Relaxed structures from a DFT study of the aqueous cleavage of the W-O bond of WO2(OH)-OWO2OH (a cluster model of WO3) by H2PO4⁻; 3 further explicit waters

They can include metastable forms and fragments. Learned potentials proposed many of the starting structures.

The reactants' complex (10 H, 14 O, 1 P and 2 W atoms, charge -1, singlet), relaxed in B3LYP-D4 in a continuum of water:
27
pbc="F F F"
O 2.169 2.147 3.22
W 1.24 1.031 2.242
O 0.041 0.254 3.27
O 0.393 1.943 0.967
O 2.409 -0.262 1.477
W 2.43 -1.837 0.412
O 0.915 -2.733 0.596
O 2.648 -1.417 -1.299
O 3.753 -2.864 0.908
O -1.25 0.081 -1.683
P -0.037 0.58 -2.401
O 0.793 1.604 -1.56
O 0.928 -0.52 -2.922
O -0.395 1.302 -3.763
O -1.439 -1.843 0.031
O -2.278 -0.501 1.983
O -2.325 1.717 0.364
H -1.481 -0.289 2.527
H 1.621 -0.889 -2.252
H 0.597 1.701 -0.568
H -1.426 1.967 0.672
H -1.327 -1.127 -0.68
H -1.787 -1.335 0.887
H -2.444 0.338 1.481
H -0.512 -2.207 0.24
H -1.112 1.957 -3.705
H -2.121 1.2 -0.443

The products' complex (10 H, 14 O, 1 P and 2 W atoms, charge -1, singlet), relaxed in B3LYP-D4 in a continuum of water:
27
pbc="F F F"
O 3.324 -0.759 -0.473
W 2.211 -1.608 -1.56
O 2.97 -3.064 -2.165
O 1.789 -0.519 -3.042
O 0.751 -2.028 -0.622
W -0.981 1.269 -1.244
O -1.969 2.677 -1.385
O -1.538 0.074 -2.364
O 0.569 1.749 -2.314
O 0.283 1.321 0.303
P 0.915 0.738 1.596
O 2.476 0.832 1.415
O 0.523 -0.785 1.67
O 0.487 1.443 2.831
O -2.262 1.406 2.586
O -1.95 -2.213 -0.029
O -2.22 0.359 0.191
H 1.369 0.365 -2.845
H 1.182 2.409 -1.95
H 2.845 0.241 0.678
H 0.611 -1.291 0.801
H -2.654 0.824 3.255
H -1.305 1.469 2.823
H -1.002 -2.264 -0.296
H -2.006 -2.713 0.799
H -2.167 -0.656 0.203
H -2.25 0.723 1.137

An intermediate (10 H, 14 O, 1 P and 2 W atoms, charge -1, singlet), relaxed in B3LYP-D4 in a continuum of water:
27
pbc="F F F"
O 2.706 -1.848 -0.022
W 1.45 -2.159 1.323
O 1.801 -3.698 2.065
O 1.556 -0.89 2.541
O -0.224 -2.209 0.625
W -1.822 -1.111 -0.241
O -2.963 -1.588 0.975
O -2.714 0.012 -1.246
O -1.916 -2.6 -1.46
O 0.771 1.595 2.166
P -0.07 1.606 0.838
O 0.778 1.66 -0.401
O -0.965 2.88 1.018
O -0.982 0.362 0.861
O 3.272 0.612 -0.554
O -0.02 -0.551 -1.655
O -2.889 2.741 -0.716
H 1.131 0.677 2.374
H -1.601 -3.459 -1.135
H 3.582 0.758 -1.461
H -2.881 1.788 -0.974
H 2.389 1.058 -0.501
H 2.956 -0.888 -0.272
H 0.375 0.308 -1.345
H 0.706 -1.195 -1.606
H -2.704 3.227 -1.535
H -1.724 2.911 0.336

A reactant or product on its own (3 H, 7 O, 1 P and 1 W atoms, singlet), relaxed in B3LYP-D4 in a continuum of water:
12
pbc="F F F"
O 0.068 -2.503 0.357
P -0.715 -1.298 0.646
O -0.989 -1.154 2.194
O -2.099 -1.326 -0.114
O -0.042 0.069 0.244
W 0.92 1.099 -1.048
O 1.415 0.089 -2.346
O -0.129 2.302 -1.702
O 2.394 1.99 -0.312
H -1.454 -0.348 2.484
H -2.661 -0.535 -0.03
H 3.292 1.615 -0.374
